Relaxed surfaces of N4B10O9 (P-62m)

Miller indices refer to the conventional cell with roughly a = 8.7 Å, c = 12.7 Å. A slab's termination, or an adsorbate's site, needn't be the most stable one. Unless it was free, the lattice is the bulk crystal's, which may come from another functional.

A (0001) slab (30 B, 12 N and 27 O atoms), relaxed in r2SCAN with the first 39 atoms held:
69
Lattice="8.6785 0 0 -4.3393 7.5158 0 0 0 22.8426" pbc="T T F"
O 3.248 0 9.817
B 3.813 1.234 9.796
O 5.175 1.416 9.777
O 2.978 2.326 9.777
B 5.703 2.685 9.796
O -1.624 2.813 9.817
B 3.502 3.596 9.796
O 0.525 3.742 9.777
O 4.865 3.774 9.777
B -0.838 3.92 9.796
O 2.715 4.703 9.817
B 1.363 4.831 9.796
O -1.361 5.19 9.777
O 0.836 6.1 9.777
B -0.526 6.281 9.796
N 1.446 0 13.015
B 2.885 0 13.015
N 5.786 0 13.015
B 7.234 0 13.015
B 5.066 1.248 13.015
N -0.723 1.252 13.015
B 0.722 1.251 13.015
N 3.617 1.252 13.015
B -1.442 2.498 13.015
N 1.446 2.505 13.015
B 2.887 2.505 13.015
N 5.786 2.506 13.015
N -0.724 3.758 13.015
B 0.726 3.753 13.015
N 3.616 3.757 13.015
B 5.065 3.763 13.015
N -2.893 5.011 13.015
B -1.452 5.011 13.015
N 1.446 5.01 13.015
B 2.897 5.018 13.015
B -3.617 6.265 13.015
N -0.723 6.263 13.015
B 0.727 6.268 13.015
N 3.616 6.264 13.015
O 5.428 0 6.566
B 4.864 1.234 6.594
O 3.503 1.417 6.606
O 5.7 2.325 6.606
B 2.976 2.686 6.594
O 1.625 2.815 6.566
B 5.178 3.595 6.594
O -0.524 3.742 6.606
O 3.815 3.774 6.606
B 0.838 3.92 6.594
O -2.714 4.701 6.566
B -1.363 4.83 6.594
O 1.361 5.191 6.606
O -0.837 6.099 6.606
B 0.525 6.282 6.594
O 3.256 0 16.238
B 3.822 1.235 16.234
O 5.181 1.42 16.24
O 2.978 2.319 16.24
B 5.698 2.692 16.234
O -1.628 2.82 16.238
B 3.498 3.588 16.234
O 0.519 3.739 16.24
O 4.858 3.777 16.24
B -0.841 3.928 16.234
O 2.711 4.696 16.238
B 1.358 4.823 16.234
O -1.361 5.197 16.24
O 0.842 6.096 16.24
B -0.517 6.281 16.234

A (0001) slab (30 B, 12 N and 27 O atoms), relaxed in r2SCAN with the first 30 atoms held:
69
Lattice="8.6785 0 0 -4.3393 7.5158 0 0 0 22.8322" pbc="T T F"
O 3.248 0 9.788
B 3.813 1.234 9.809
O 5.175 1.416 9.828
O 2.978 2.326 9.828
B 5.703 2.685 9.809
O -1.624 2.813 9.788
B 3.502 3.596 9.809
O 0.525 3.742 9.828
O 4.865 3.774 9.828
B -0.838 3.92 9.809
O 2.715 4.703 9.788
B 1.363 4.831 9.809
O -1.361 5.19 9.828
O 0.836 6.1 9.828
B -0.526 6.281 9.809
O 5.437 0 13.015
B 4.873 1.234 13.015
O 3.509 1.413 13.015
O 5.701 2.332 13.015
B 2.971 2.679 13.015
O 1.621 2.807 13.015
B 5.174 3.603 13.015
O -0.531 3.745 13.015
O 3.808 3.771 13.015
B 0.834 3.912 13.015
O -2.718 4.708 13.015
B -1.368 4.837 13.015
O 1.362 5.183 13.015
O -0.83 6.103 13.015
B 0.534 6.282 13.015
N 1.446 0 6.586
B 2.889 0 6.602
N 5.786 0 6.581
B 7.233 0 6.592
N -0.723 1.252 6.586
B 0.723 1.252 6.592
N 3.616 1.253 6.608
B 5.064 1.25 6.597
B -1.444 2.502 6.602
N 1.446 2.505 6.581
B 2.89 2.505 6.597
N 5.786 2.506 6.608
N -0.723 3.758 6.608
B 0.724 3.755 6.597
N 3.616 3.758 6.608
B 5.064 3.761 6.597
N -2.893 5.011 6.581
B -1.449 5.011 6.597
N 1.446 5.01 6.608
B 2.895 5.014 6.602
B -3.617 6.264 6.592
N -0.723 6.263 6.608
B 0.725 6.266 6.597
N 3.616 6.263 6.586
O 3.251 0 16.247
B 3.815 1.234 16.219
O 5.176 1.417 16.206
O 2.979 2.325 16.206
B 5.702 2.687 16.219
O -1.625 2.815 16.247
B 3.501 3.595 16.219
O 0.524 3.742 16.206
O 4.863 3.774 16.206
B -0.839 3.921 16.219
O 2.714 4.7 16.247
B 1.363 4.829 16.219
O -1.361 5.191 16.206
O 0.837 6.099 16.206
B -0.525 6.282 16.219
